Relaxed structures from a DFT study of these cases:
- Al on In's site with added H near the interface of amorphous Al2O3 on amorphous In3GaZn2O8
- Al on In's site near the interface of amorphous Al2O3 on amorphous In3GaZn2O8

They can include metastable forms and reference structures, such as a clean host or a free molecule. Learned potentials proposed many of the starting structures, and made any amorphous part.

A periodic cell (Al53Ga10HIn29O158Zn20, charge +2, net moment 1 μB), relaxed in HSE06:
271
Lattice="11 0 0 0 11 0 0 0 26.1985" pbc="T T T"
O 0.304 10.047 0.215
O 7.515 9.449 0.266
In 8.222 3.517 0.37
O 5.408 7.131 0.366
In 2.553 3.729 0.626
Zn 3.58 0.327 0.73
Zn 6.88 0.22 0.752
O 9.179 5.184 0.978
Ga 5.693 5.293 0.968
O 6.019 3.239 1.094
In 3.418 7.453 1.106
O 1.286 7.702 1.137
In 9.377 9.096 1.071
O 3.835 5.206 1.396
In 0.061 6 1.397
Zn 0.056 2.397 1.605
O 9.185 2.256 1.672
O 3.257 9.666 1.734
O 3.294 2.025 1.893
Zn 1.319 9.715 1.953
O 1.029 3.967 2.271
O 5.848 0.146 2.405
O 9.47 7.479 2.381
O 0.868 0.79 2.574
O 8.864 10.494 2.581
In 5.364 2.147 2.719
O 6.49 5.739 2.661
Zn 8.432 5.74 2.688
O 3.929 7.263 3.144
Zn 4.102 5.156 3.393
Ga 10.327 0.088 3.506
Ga 2.35 1.542 3.471
Zn 8.881 2.725 3.498
O 0.574 6.5 3.609
O 0.252 9.441 3.646
In 4.242 9.457 3.569
O 7.162 1.981 3.912
O 9.421 4.516 3.992
Ga 10.212 7.735 4.084
In 7.253 10.724 4.111
O 4.719 3.491 4.15
O 6.119 8.962 4.185
O 3.502 0.337 4.3
In 0.637 4.436 4.308
Zn 2.318 7.093 4.288
In 6.388 6.922 4.524
O 10.036 1.503 4.594
O 2.667 5.258 4.833
O 1.772 2.574 4.896
O 8.512 7.157 4.954
O 2.918 8.692 5.234
Zn 1.164 9.492 5.416
In 6.301 2.898 5.572
O 6.831 5.011 5.632
O 8.805 10.217 5.576
O 10.801 8.115 5.888
Zn 4.335 0.512 6.032
O 6.354 0.535 5.971
In 8.934 5.024 6.015
In 3.116 3.861 6.205
O 5.181 6.964 6.247
O 0.072 4.887 6.28
In 9.14 1.099 6.455
Zn 1.157 1.584 6.535
O 4.529 2.392 6.618
O 8.085 2.993 6.747
In 8.83 8.426 6.741
O 1.144 10.655 6.914
Zn 0.338 6.603 7.062
In 3.869 8.245 7.096
Zn 5.852 5.48 7.274
O 10.584 2.081 7.474
O 9.289 6.474 7.613
O 4.372 10.272 7.604
O 2.135 2.821 7.775
O 1.737 7.782 7.899
O 7.201 8.824 7.952
In 6.463 10.813 7.965
O 4.181 4.695 8.065
Ga 0.894 9.491 8.287
O 8.359 0.624 8.389
In 4.031 2.524 8.703
In 7.764 2.824 8.825
O 6.804 4.913 8.945
O 5.971 1.708 8.999
O 10.17 9.235 8.956
In 0.387 3.045 9.071
Zn 8.634 5.699 9.245
O 4.432 7.951 9.151
O 9.443 3.94 9.69
Zn 2.16 7.525 9.846
In 6.561 8.076 9.755
In 3.985 10.027 9.81
O 3.378 0.998 9.936
O 1.857 9.644 9.873
In 4.762 5.295 9.997
In 9.343 0.145 10.132
O 10.965 1.346 10.301
O 1.736 3.864 10.428
O 6.091 10.038 10.359
O 8.459 7.236 10.518
Ga 10.089 8.162 10.533
Zn 1.632 0.52 10.641
O 4.587 3.327 10.744
O 0.43 6.955 10.709
O 8.006 1.791 10.87
Zn 5.954 1.771 11.01
O 3.141 6.332 11.019
O 5.941 6.587 11.194
Ga 2.949 2.99 11.599
O 9.758 9.665 11.623
In 9.154 3.217 11.731
In 1.319 5.386 11.882
O 3.794 9.455 11.975
O 2.229 1.445 12.294
Zn 7.685 6.477 12.255
In 4.401 7.405 12.353
Zn 5.709 10.185 12.384
O 10.861 3.735 12.581
O 7.997 4.645 12.749
O 5.629 1.034 12.762
O 2.849 4.252 12.924
O 6.033 8.495 13.239
O 10.318 0.885 13.401
Ga 10.323 9.974 13.381
Ga 1.047 1.541 13.652
O 8.022 7.7 13.737
O 0.613 8.657 13.74
In 2.611 9.495 13.685
O 0.606 5.818 13.847
O 3.273 7.483 14.011
Ga 6.022 1.884 14.313
O 5.702 3.716 14.26
Al 10.933 4.261 14.254
Al 7.504 4.146 14.379
O 7.855 2.354 14.454
Zn 3.871 4.343 14.47
O 1.581 0.033 14.586
O 0.91 2.911 14.841
Al 0.691 7.228 14.841
Al 6.818 8.451 14.865
O 9.326 10.049 14.929
H 7.591 10.432 15.02
O 6.632 10.281 15.114
O 9.492 4.476 15.27
In 9.343 1.189 15.371
O 7.237 5.56 15.479
O 10.128 7.315 15.722
O 3.121 9.344 15.756
O 4.019 5.758 15.922
Al 3.564 7.587 15.872
O 5.601 7.648 15.94
O 5.346 1.513 16.026
Al 8.89 6.071 16.033
O 1.843 6.848 16.117
O 3.032 3.527 16.305
Al 9.69 8.969 16.286
Al 1.89 10.5 16.315
Al 5.709 5.807 16.453
O 7.977 8.335 16.51
Al 1.288 2.661 16.637
Al 2.355 5.225 16.74
O 10.478 2.114 16.833
Al 6.275 0.196 16.85
O 8.069 0.403 16.896
O 2.078 1.125 16.911
O 0.284 9.684 16.896
Al 4.543 2.828 17.015
O 0.684 4.382 17.03
Al 9.853 3.767 17.29
O 5.707 4.151 17.277
Al 6.497 8.204 17.542
O 5.505 9.762 17.503
O 8.145 3.027 17.625
O 8.934 5.333 17.636
O 3.811 7.695 17.882
O 6.57 6.37 17.988
Al 7.29 4.51 18.072
O 2.56 10.215 18.195
Al 8.039 1.443 18.316
Al 4.046 9.349 18.376
O 4.074 2.063 18.494
O 2.542 5.336 18.493
O 6.379 0.98 18.656
Al 0.817 9.602 18.656
Al 2.496 1.109 18.754
O 1.421 2.614 18.759
O 10.206 3.557 19.136
Al 1.102 4.405 19.125
Al 2.746 6.961 19.095
O 1.343 8.011 19.235
O 10.134 9.11 19.25
O 6.805 8.456 19.275
O 0.756 0.243 19.489
O 9.278 0.973 19.456
Al 10.859 1.905 19.475
O 0.054 5.793 19.492
Al 7.199 6.753 19.73
O 7.506 4.713 19.842
Al 5.069 1.525 19.887
Al 9.436 5.063 19.926
Al 10.639 7.463 19.94
O 8.905 6.817 20.067
O 4.473 9.373 20.117
Al 9.406 10.366 20.227
O 3.335 0.814 20.415
Al 6.254 9.702 20.449
O 3.47 6.733 20.699
O 5.884 2.82 20.936
O 1.803 4.292 20.915
O 5.961 6.311 20.921
O 7.916 10.07 21.004
O 5.745 0.361 21.15
O 0.393 1.921 21.22
Al 6.162 4.567 21.288
Al 0.858 0.209 21.406
Al 3.632 10.318 21.429
O 1.907 9.796 21.483
O 9.819 4.638 21.615
Al 2.885 5.434 21.711
O 0.072 7.446 21.663
O 10.307 10.453 21.716
Al 4.872 7.447 21.779
O 6.132 8.741 22.033
Al 1.298 3.083 22.088
Al 6.531 1.645 22.218
O 4.318 4.53 22.273
Al 1.613 8.158 22.394
Al 0.049 5.763 22.52
O 3.51 8.438 22.598
O 8.154 2.308 22.669
Al 7.559 9.571 22.655
O 7.154 4.825 22.812
O 1.827 6.313 22.818
O 2.674 2.372 22.991
Al 8.809 4.121 22.977
O 3.978 10.947 23.163
O 0.593 4.05 23.333
O 0.944 0.398 23.379
Al 10.418 10.022 23.408
O 7.015 0.085 23.495
Al 4.094 3.278 23.477
O 8.956 8.907 23.484
O 5.529 2.249 23.635
O 5.046 6.725 23.569
Al 2.591 0.789 23.795
O 9.729 5.87 23.75
O 0.693 8.821 23.871
Al 6.458 5.815 24.116
Al 8.539 1.536 24.236
Al 4.064 8.067 24.223
Al 5.382 10.918 24.267
Al 9.183 7.372 24.407
O 9.8 0.33 24.567
O 9.327 3.341 24.602
O 7.46 7.142 24.78
O 5.324 9.206 24.807
Al 0.06 3.802 24.965
Al 0.505 0.568 25.345
O 3.968 3.35 25.259
O 2.755 8.02 25.349
O 2.327 0.499 25.474
Al 5.659 2.601 25.544
O 6.415 4.656 25.455
O 7.419 1.809 25.602
Al 0.946 8.396 25.622
O 5.159 0.784 25.814
O 0.488 2.29 25.848
O 10.196 7.752 25.79
Al 6.48 8.255 25.768
O 0.98 4.913 25.976

A periodic cell (Al53Ga10HIn29O158Zn20, charge +1), relaxed in HSE06:
271
Lattice="11 0 0 0 11 0 0 0 26.1985" pbc="T T T"
O 0.325 10.038 0.201
O 7.521 9.446 0.251
In 8.254 3.499 0.391
O 5.531 7.149 0.627
In 2.573 3.726 0.672
Zn 6.91 0.206 0.806
Zn 3.595 0.32 0.774
O 9.218 5.149 1.059
Ga 5.737 5.267 1.061
In 3.458 7.437 1.097
O 1.303 7.681 1.142
In 9.37 9.071 1.074
O 5.982 3.181 1.156
O 3.864 5.192 1.433
In 0.084 5.984 1.427
Zn 0.062 2.389 1.615
O 9.19 2.236 1.709
O 3.27 9.65 1.749
O 3.306 2.009 1.947
Zn 1.332 9.687 1.937
O 1.052 3.938 2.3
O 5.846 0.108 2.446
O 9.444 7.471 2.405
O 0.873 0.762 2.57
O 8.85 10.485 2.563
In 5.357 2.116 2.793
O 6.502 5.624 2.797
Zn 8.449 5.71 2.755
O 3.906 7.244 3.155
Zn 4.122 5.138 3.424
Ga 10.324 0.061 3.481
Ga 2.342 1.497 3.493
Zn 8.883 2.697 3.533
O 0.551 6.465 3.622
O 0.241 9.408 3.617
In 4.259 9.413 3.58
O 7.17 1.945 3.946
O 9.446 4.471 4.055
Ga 10.192 7.711 4.101
In 7.248 10.665 4.136
O 4.723 3.473 4.242
O 6.121 8.892 4.224
O 3.496 0.294 4.325
In 0.65 4.404 4.343
Zn 2.302 7.054 4.272
O 10.073 1.466 4.591
In 6.396 6.854 4.623
O 2.661 5.228 4.835
O 1.792 2.543 4.92
O 8.519 7.087 4.986
O 2.916 8.636 5.241
Zn 1.17 9.45 5.353
O 8.822 10.144 5.545
In 6.357 2.841 5.635
O 6.862 4.949 5.779
O 10.801 8.086 5.892
O 6.33 0.454 5.967
Zn 4.324 0.478 6.066
In 8.969 4.954 6.084
In 3.193 3.807 6.167
O 0.114 4.824 6.345
O 5.205 6.889 6.342
In 9.23 1.011 6.443
Zn 1.214 1.585 6.575
O 4.591 2.353 6.681
O 8.188 2.897 6.731
In 8.81 8.366 6.764
O 1.151 10.649 6.813
Zn 0.327 6.578 7.089
In 3.86 8.209 7.089
Zn 5.935 5.429 7.447
O 10.649 1.908 7.604
O 4.322 10.225 7.613
O 9.324 6.421 7.658
O 2.211 2.8 7.81
O 1.677 7.797 7.941
O 7.131 8.69 7.917
In 6.461 10.694 7.948
O 4.154 4.731 7.973
Ga 0.876 9.526 8.187
O 8.387 0.489 8.303
In 4.168 2.551 8.765
In 7.903 2.678 8.823
O 10.144 9.253 8.864
O 6.053 1.637 8.999
O 6.962 4.668 9.041
In 0.47 3.118 9.06
O 4.309 7.887 9.141
Zn 8.746 5.59 9.342
O 9.548 3.82 9.687
In 3.832 5.558 9.813
In 6.431 7.959 9.769
O 1.773 9.795 9.819
In 3.944 10.001 9.841
In 9.527 0.096 9.994
O 3.475 1.022 9.977
Zn 1.769 7.81 9.973
O 6.043 10.032 10.184
O 1.909 4.138 10.305
O 0.017 1.443 10.392
O 8.267 7.205 10.38
Ga 9.825 8.12 10.386
O 4.571 3.636 10.638
O 0.154 6.93 10.634
Zn 1.722 0.67 10.657
O 8.145 1.517 10.78
Zn 6.228 1.013 10.871
O 5.526 6.335 10.934
Zn 6.403 4.576 11.051
O 2.777 6.731 11.158
Ga 3.019 3.175 11.61
O 9.726 9.59 11.556
In 9.326 2.848 11.799
In 1.189 5.54 11.919
O 3.746 9.477 12.032
O 2.211 1.671 12.291
O 7.744 4.198 12.347
O 10.886 3.974 12.386
In 4.405 7.335 12.412
O 5.529 1.038 12.65
O 2.926 4.527 12.82
H 8.022 7.693 12.906
Zn 5.479 10.146 12.949
O 6.079 8.283 13.105
O 10.094 1.46 13.317
Ga 9.884 9.235 13.357
Ga 0.92 1.55 13.576
In 2.425 9.414 13.639
O 8.451 8.006 13.715
O 0.524 8.453 13.749
O 0.701 5.763 14
Ga 5.904 2.013 14.132
O 5.603 3.838 14.084
Al 7.472 4.207 14.124
Al 10.897 4.24 14.111
O 3.234 7.483 14.051
Zn 3.808 4.479 14.448
O 1.439 0.036 14.484
O 7.673 2.428 14.49
O 0.947 2.98 14.738
Al 6.869 8.505 14.725
O 9.309 4.573 14.76
O 6.407 10.239 14.756
O 9.536 10.132 14.902
Al 0.671 7.158 14.982
In 9.144 1.175 15.231
O 7.187 5.694 15.224
O 3.016 9.385 15.711
Al 8.88 5.963 15.816
O 10.091 7.295 15.83
O 5.247 1.526 15.856
O 4.02 5.803 15.946
Al 3.564 7.638 15.874
O 5.607 7.711 15.877
O 1.847 6.872 16.238
Al 1.794 10.555 16.233
Al 6.172 0.035 16.289
O 3.022 3.545 16.262
Al 5.755 5.872 16.345
Al 9.678 9.017 16.284
O 7.93 8.542 16.406
Al 1.203 2.683 16.5
O 10.373 2.139 16.663
Al 2.347 5.205 16.729
O 7.825 0.433 16.803
O 2.011 1.17 16.863
Al 4.557 2.841 16.909
O 0.268 9.723 16.912
O 5.746 4.172 17.143
O 0.642 4.339 17.056
O 8.849 5.132 17.377
O 5.464 9.858 17.395
Al 9.761 3.588 17.467
Al 6.498 8.294 17.453
O 8.038 2.892 17.884
O 6.615 6.429 17.9
O 3.817 7.774 17.851
Al 7.253 4.467 18.064
O 2.566 10.292 18.198
Al 4.055 9.429 18.342
Al 7.899 1.235 18.367
O 4.208 2.033 18.415
O 2.529 5.32 18.474
Al 0.81 9.642 18.65
Al 2.531 1.154 18.697
O 1.411 2.591 18.816
Al 2.681 6.987 18.956
Al 1.086 4.394 19.11
O 6.45 0.616 19.166
O 10.189 3.519 19.223
O 1.304 8.03 19.162
O 6.806 8.558 19.205
O 10.12 9.113 19.245
O 9.322 0.906 19.369
O 0.002 5.776 19.444
O 0.762 0.215 19.571
Al 10.88 1.865 19.567
Al 7.185 6.823 19.66
O 7.482 4.801 19.819
Al 10.64 7.466 19.903
Al 5.064 1.575 19.951
Al 9.406 5.075 19.997
O 8.896 6.841 20.022
O 4.504 9.393 20.128
Al 6.355 10.012 20.273
Al 9.468 10.371 20.258
O 3.345 0.918 20.375
O 3.396 6.81 20.553
O 5.897 6.423 20.845
O 1.801 4.339 20.916
O 5.892 2.879 20.951
O 7.951 10.226 21.048
O 0.429 1.913 21.294
Al 6.093 4.676 21.323
Al 4.791 7.8 21.289
O 5.548 0.408 21.38
Al 0.928 0.196 21.479
Al 3.78 10.532 21.469
O 0.129 7.445 21.616
O 2.072 9.852 21.556
O 9.805 4.652 21.653
Al 2.909 5.527 21.653
O 10.388 10.405 21.739
O 6.134 8.825 21.938
Al 1.348 3.116 22.105
O 4.325 4.597 22.216
Al 6.471 1.725 22.295
Al 1.674 8.172 22.39
Al 0.079 5.775 22.538
O 3.594 8.268 22.588
Al 7.522 9.595 22.636
O 8.132 2.308 22.702
O 7.144 4.871 22.828
O 1.85 6.322 22.815
O 2.733 2.425 23.019
Al 8.787 4.113 23.002
O 0.61 4.062 23.346
O 3.96 10.932 23.285
O 0.991 0.419 23.439
Al 10.403 9.984 23.432
Al 4.109 3.416 23.528
O 8.927 8.898 23.459
O 7.005 0.089 23.566
O 5.553 2.403 23.689
O 9.768 5.898 23.764
Al 2.625 0.861 23.884
O 0.703 8.803 23.859
O 4.956 6.426 24.108
Al 6.502 5.753 24.248
Al 4.092 7.894 24.217
Al 8.49 1.473 24.251
Al 5.383 10.796 24.341
Al 9.188 7.383 24.413
O 9.796 0.306 24.557
O 9.317 3.363 24.612
O 7.499 7.109 24.844
O 5.336 9.091 24.811
Al 0.055 3.806 24.974
Al 0.505 0.572 25.348
O 3.98 3.375 25.313
O 2.77 8.031 25.355
O 2.326 0.592 25.556
Al 5.662 2.576 25.597
O 6.567 4.602 25.593
Al 0.969 8.386 25.622
O 7.43 1.778 25.653
O 5.165 0.749 25.828
O 10.207 7.767 25.79
Al 6.489 8.197 25.822
O 0.426 2.287 25.855
O 0.992 4.893 26.001

A periodic cell (Al53Ga10HIn29O158Zn20, charge +1), relaxed in HSE06:
271
Lattice="11 0 0 0 11 0 0 0 26.1985" pbc="T T T"
O 0.309 10.041 0.205
O 7.513 9.447 0.252
In 8.248 3.498 0.387
O 5.529 7.155 0.628
In 2.569 3.737 0.675
Zn 6.891 0.204 0.797
Zn 3.573 0.327 0.766
O 9.213 5.147 1.059
Ga 5.736 5.275 1.056
In 3.455 7.446 1.093
O 1.299 7.689 1.138
In 9.366 9.073 1.068
O 5.978 3.184 1.154
O 3.863 5.201 1.433
In 0.076 5.993 1.417
Zn 0.063 2.388 1.612
O 9.19 2.234 1.702
O 3.268 9.657 1.748
O 3.309 2.01 1.948
Zn 1.329 9.683 1.937
O 1.056 3.934 2.298
O 9.461 7.472 2.4
O 5.85 0.105 2.453
O 0.88 0.761 2.568
O 8.861 10.477 2.573
In 5.359 2.115 2.791
O 6.504 5.631 2.796
Zn 8.454 5.713 2.756
O 3.91 7.26 3.152
Zn 4.14 5.151 3.421
Ga 10.336 0.056 3.485
Ga 2.348 1.493 3.493
Zn 8.895 2.699 3.526
O 0.567 6.468 3.62
O 0.259 9.409 3.633
In 4.27 9.422 3.574
O 7.178 1.949 3.937
O 9.462 4.472 4.049
Ga 10.213 7.714 4.098
In 7.264 10.668 4.135
O 4.734 3.48 4.242
O 6.13 8.9 4.231
O 3.508 0.298 4.333
In 0.669 4.409 4.34
Zn 2.314 7.062 4.277
O 10.084 1.469 4.584
In 6.414 6.865 4.62
O 2.68 5.233 4.832
O 1.808 2.541 4.923
O 8.538 7.095 4.976
O 2.928 8.642 5.254
Zn 1.183 9.456 5.381
O 8.845 10.146 5.549
In 6.378 2.851 5.624
O 6.886 4.956 5.77
O 10.823 8.082 5.899
O 6.36 0.46 5.97
Zn 4.354 0.479 6.068
In 8.995 4.956 6.075
In 3.222 3.803 6.151
O 0.141 4.831 6.343
O 5.223 6.891 6.338
In 9.258 1.013 6.44
Zn 1.242 1.579 6.583
O 4.622 2.356 6.68
O 8.209 2.903 6.716
In 8.837 8.363 6.76
O 1.143 10.644 6.853
Zn 0.355 6.581 7.1
In 3.887 8.216 7.093
Zn 5.967 5.437 7.439
O 10.666 1.959 7.577
O 9.343 6.418 7.64
O 4.355 10.228 7.617
O 2.247 2.804 7.806
O 7.162 8.691 7.907
In 6.499 10.699 7.946
O 4.186 4.733 7.969
O 1.7 7.788 7.978
Ga 0.895 9.512 8.232
O 8.426 0.505 8.311
In 4.203 2.569 8.763
In 7.934 2.696 8.798
O 10.185 9.246 8.948
O 6.092 1.66 9.003
In 0.508 3.135 9.039
O 7.003 4.682 9.037
O 4.362 7.881 9.138
Zn 8.775 5.642 9.336
O 9.581 3.859 9.687
In 3.888 5.616 9.785
In 6.505 7.98 9.778
O 1.825 9.793 9.85
In 3.99 10.003 9.845
In 9.575 0.105 10.002
O 3.519 1.03 9.967
Zn 1.801 7.808 10.027
O 6.098 10.049 10.155
O 1.905 4.139 10.327
O 0.064 1.469 10.366
O 8.335 7.235 10.396
Zn 1.765 0.691 10.645
O 4.587 3.675 10.634
Ga 9.88 8.162 10.556
O 0.191 6.929 10.7
O 8.193 1.544 10.786
Zn 6.272 1.018 10.86
O 5.595 6.347 10.916
Zn 6.42 4.568 11.045
O 2.835 6.709 11.182
Ga 3.054 3.194 11.61
O 9.814 9.687 11.626
In 9.324 2.948 11.708
In 1.215 5.508 11.933
O 3.844 9.454 12.012
O 2.29 1.666 12.292
O 7.746 4.213 12.362
In 4.517 7.345 12.403
O 10.934 3.816 12.474
O 5.586 0.971 12.634
O 2.886 4.481 12.878
Zn 5.621 10.103 12.928
O 6.223 8.287 13.082
O 10.281 0.977 13.311
H 8.042 7.016 13.397
Ga 10.385 10.029 13.383
Ga 1.032 1.587 13.596
In 2.568 9.4 13.651
O 0.59 8.607 13.765
O 0.603 5.836 13.932
O 5.591 3.699 14.019
O 3.354 7.473 14.034
Ga 5.929 1.903 14.147
Al 7.452 4.116 14.155
Al 10.874 4.28 14.167
O 8.284 7.357 14.262
O 7.738 2.321 14.414
O 1.503 0.014 14.468
Zn 3.856 4.419 14.463
O 9.26 4.581 14.734
O 0.87 2.958 14.779
Al 6.881 8.438 14.782
O 6.396 10.183 14.811
O 9.405 10.059 14.921
Al 0.624 7.231 14.95
In 9.136 1.113 15.336
O 7.047 5.418 15.351
Al 8.759 6.086 15.67
O 3.059 9.364 15.726
O 5.251 1.494 15.88
O 3.99 5.754 15.946
O 10.154 7.284 15.929
Al 3.58 7.603 15.868
O 5.61 7.653 15.909
O 1.855 6.867 16.148
Al 1.817 10.518 16.242
O 2.984 3.512 16.275
Al 9.664 8.957 16.292
Al 6.155 10.992 16.334
Al 5.691 5.809 16.422
O 7.929 8.525 16.518
Al 1.184 2.67 16.562
O 10.344 2.145 16.701
Al 2.307 5.203 16.698
O 7.792 0.43 16.852
O 1.987 1.139 16.855
Al 4.516 2.803 16.942
O 0.26 9.73 16.887
O 0.6 4.36 17.003
O 5.655 4.135 17.27
O 8.809 5.193 17.311
Al 9.739 3.671 17.414
O 5.45 9.82 17.435
Al 6.481 8.256 17.499
O 8.028 2.918 17.857
O 3.793 7.742 17.853
Al 7.247 4.494 18.041
O 6.56 6.405 17.951
O 2.549 10.263 18.19
Al 7.865 1.276 18.39
O 4.153 1.967 18.426
O 2.479 5.322 18.448
Al 4.03 9.395 18.351
Al 0.781 9.639 18.63
Al 2.481 1.12 18.705
O 1.38 2.604 18.746
Al 2.647 6.975 18.957
Al 1.053 4.404 19.108
O 6.424 0.628 19.182
O 10.175 3.549 19.188
O 1.278 8.03 19.153
O 10.102 9.129 19.245
O 6.772 8.535 19.25
O 9.294 0.925 19.38
O 0.759 0.238 19.524
Al 10.846 1.884 19.525
O 10.986 5.787 19.459
Al 7.166 6.803 19.69
O 7.478 4.796 19.823
Al 10.614 7.477 19.904
Al 5.019 1.561 19.966
Al 9.385 5.081 19.995
O 8.878 6.847 20.043
O 4.474 9.383 20.137
Al 6.326 10.007 20.282
Al 9.432 10.381 20.253
O 3.288 0.91 20.407
O 3.378 6.799 20.547
O 1.793 4.328 20.899
O 5.878 6.407 20.873
O 5.862 2.867 20.957
O 7.922 10.234 21.055
O 0.419 1.925 21.252
Al 6.076 4.661 21.325
Al 4.775 7.792 21.289
Al 0.92 0.208 21.442
O 5.511 0.398 21.388
O 2.037 9.841 21.546
Al 3.747 10.511 21.48
O 9.79 4.644 21.649
Al 2.893 5.518 21.649
O 0.104 7.454 21.619
O 10.375 10.426 21.718
O 6.111 8.822 21.953
Al 1.331 3.113 22.093
O 4.305 4.591 22.223
Al 6.45 1.714 22.296
Al 1.651 8.17 22.385
Al 0.058 5.776 22.529
O 3.572 8.27 22.582
Al 7.504 9.592 22.64
O 8.112 2.302 22.698
O 7.128 4.86 22.83
O 1.829 6.318 22.802
O 2.712 2.425 23.02
Al 8.77 4.104 22.995
O 0.596 4.059 23.337
O 3.931 10.922 23.293
O 0.965 0.427 23.422
Al 10.401 10.001 23.411
Al 4.091 3.409 23.53
O 8.923 8.908 23.45
O 6.985 0.09 23.566
O 5.533 2.392 23.692
O 9.756 5.9 23.76
Al 2.597 0.86 23.876
O 0.691 8.812 23.857
O 4.946 6.434 24.109
Al 8.473 1.471 24.247
Al 6.492 5.758 24.242
Al 4.08 7.902 24.211
Al 5.361 10.8 24.339
Al 9.182 7.392 24.402
O 9.78 0.307 24.553
O 9.305 3.361 24.607
O 7.491 7.117 24.831
O 5.322 9.096 24.813
Al 0.044 3.808 24.967
Al 0.482 0.574 25.347
O 3.969 3.377 25.317
O 2.76 8.035 25.351
O 2.302 0.588 25.549
Al 5.65 2.575 25.598
O 6.561 4.611 25.592
Al 0.958 8.393 25.616
O 7.417 1.779 25.652
O 5.151 0.749 25.832
O 10.2 7.764 25.786
Al 6.481 8.2 25.815
O 0.41 2.288 25.851
O 0.983 4.894 25.997
